Relaxed structures: P6/mmm YGa2(10-11) on P63/mmc PtSn(10-10)

2 cells of YGa2(10-11) on 2 of PtSn(10-10), with [1-210] along [1-210]; the film is strained by +0.0% and −0.9% in the plane and +0.5% along its normal. The learned potential PET-MAD placed the film on the substrate, for up to three pairs of terminations. DFT then relaxed up to 6 Å on each side of the interface, with the rest of the substrate held and the rest of the film rigid, and the same atoms of each slab alone.

The interface (20 Ga, 16 Pt, 16 Sn and 10 Y atoms), relaxed in r2SCAN+rVV10:
62
Lattice="4.1281 0 0 0 10.9326 0 0 0 40.32" pbc="T T F"
Sn 4.127 1.37 7.195
Sn 4.127 6.836 7.195
Pt 2.061 2.757 8.251
Pt 2.06 5.452 8.255
Pt 2.061 8.223 8.251
Pt 2.06 10.918 8.255
Sn 4.127 4.101 9.388
Sn 4.127 9.567 9.388
Sn 2.066 1.369 10.587
Sn 2.066 6.836 10.587
Pt 4.126 -0.001 11.766
Pt 4.127 2.734 11.768
Pt 4.126 5.465 11.766
Pt 4.127 8.2 11.768
Sn 2.064 4.1 12.941
Sn 2.064 9.566 12.941
Sn 0 1.367 14.133
Sn 0 6.833 14.133
Pt 2.064 2.759 15.3
Pt 2.064 5.501 15.326
Pt 2.064 8.179 15.322
Pt 2.064 10.915 15.284
Sn 0 4.267 16.481
Sn 0 9.432 16.509
Sn 2.066 1.344 17.582
Sn 2.066 6.896 17.83
Pt 0.002 2.717 18.617
Pt 0.002 0.019 18.697
Pt 0.002 5.501 19.226
Pt 0.002 8.214 19.377
Sn 2.066 3.834 19.771
Sn 2.066 9.909 19.953
Y 2.067 6.768 21.202
Y 0.003 1.4 21.362
Ga 0.003 8.818 22.016
Ga 2.067 3.346 22.335
Ga 0.003 4.769 22.35
Ga 2.067 10.227 22.61
Ga 0.003 6.834 23.873
Ga 2.068 1.405 24.002
Y 0.003 10.046 24.745
Y 2.067 4.662 24.824
Ga 2.067 7.564 25.083
Ga 0.004 2.003 25.217
Ga 0.003 3.757 26.891
Ga 2.067 9.224 26.891
Y 2.068 1.422 27.347
Y 0.004 6.888 27.347
Ga 2.067 4.555 27.806
Ga 0.003 10.021 27.806
Ga 0.001 0.693 29.593
Ga 2.065 6.16 29.593
Y 0.005 3.794 30.023
Y 2.069 9.26 30.023
Ga 2.065 1.535 30.527
Ga 0.001 7.001 30.527
Ga 2.067 3.128 32.445
Ga 0.003 8.594 32.445
Y 0 0.816 32.718
Y 2.064 6.282 32.718
Ga 0.002 4.258 33.128
Ga 2.066 9.724 33.128

The strained slab of P6/mmm YGa2(10-11) alone (20 Ga and 10 Y atoms), relaxed in r2SCAN+rVV10:
30
Lattice="4.1281 0 0 0 10.9326 0 0 0 25.6" pbc="T T F"
Ga 2.071 4.249 6.969
Ga 0.006 9.716 6.968
Y 0.007 2.201 7.394
Y 2.071 7.668 7.394
Ga 0.007 5.322 7.715
Ga 2.071 10.789 7.715
Ga 2.071 1.493 9.571
Ga 0.007 6.958 9.572
Y 2.071 4.656 10.091
Y 0.007 10.122 10.091
Ga 0.007 2.25 10.563
Ga 2.071 7.718 10.562
Ga 0.008 3.865 12.345
Ga 2.072 9.331 12.345
Y 2.072 1.53 12.801
Y 0.008 6.996 12.801
Ga 2.071 4.662 13.26
Ga 0.007 10.129 13.26
Ga 0.006 0.801 15.047
Ga 2.07 6.267 15.047
Y 0.009 3.901 15.477
Y 2.073 9.367 15.477
Ga 2.07 1.643 15.981
Ga 0.006 7.109 15.981
Ga 2.071 3.236 17.899
Ga 0.007 8.702 17.899
Y 0.005 0.924 18.172
Y 2.069 6.39 18.172
Ga 0.006 4.365 18.582
Ga 2.071 9.831 18.582
